Relaxed crystal structures

Ta4SiC2 (Cmcm), relaxed in r2SCAN:
{"group": "Cmcm", "cell": {"a": 3.283, "b": 10.399, "c": 11.01}, "sites": [["Ta", "4a", 0, 0, 0], ["Ta", "4c", 0, 0.4236, 0.25], ["Ta", "8f", 0, 0.2681, 0.6107], ["Si", "4c", 0, 0.1063, 0.25], ["C", "8f", 0, 0.363, 0.0622]]}

HfTa3B4 (Pmm2), relaxed in r2SCAN:
{"group": "Pmm2", "cell": {"a": 3.165, "b": 3.311, "c": 8.851}, "sites": [["Hf", "1a", 0, 0, 0], ["Ta", "1b", 0, 0.5, 0.5008], ["Ta", "1c", 0.5, 0, 0.2951], ["Ta", "1d", 0.5, 0.5, 0.7859], ["B", "1a", 0, 0, 0.7023], ["B", "1b", 0, 0.5, 0.2106], ["B", "1c", 0.5, 0, 0.5852], ["B", "1d", 0.5, 0.5, 0.0982]]}

Ta5Ga2Sn (Fmmm), relaxed in r2SCAN:
{"group": "Fmmm", "cell": {"a": 5.15, "b": 14.565, "c": 14.807}, "sites": [["Ta", "8g", 0.2456, 0, 0], ["Ta", "16m", 0, 0.1057, 0.17], ["Ta", "16m", 0, 0.1822, 0.399], ["Ga", "8f", 0.25, 0.25, 0.25], ["Ga", "8h", 0, 0.165, 0], ["Sn", "8i", 0, 0, 0.3302]]}

Ta3WC2 (P-3m1), relaxed in r2SCAN:
{"group": "P-3m1", "cell": {"a": 6.19, "c": 4.855}, "sites": [["W", "2d", "1/3", "2/3", 0.2434], ["Ta", "6i", 0.1674, 0.8326, 0.7436], ["C", "1a", 0, 0, 0], ["C", "3e", 0.5, 0, 0]]}
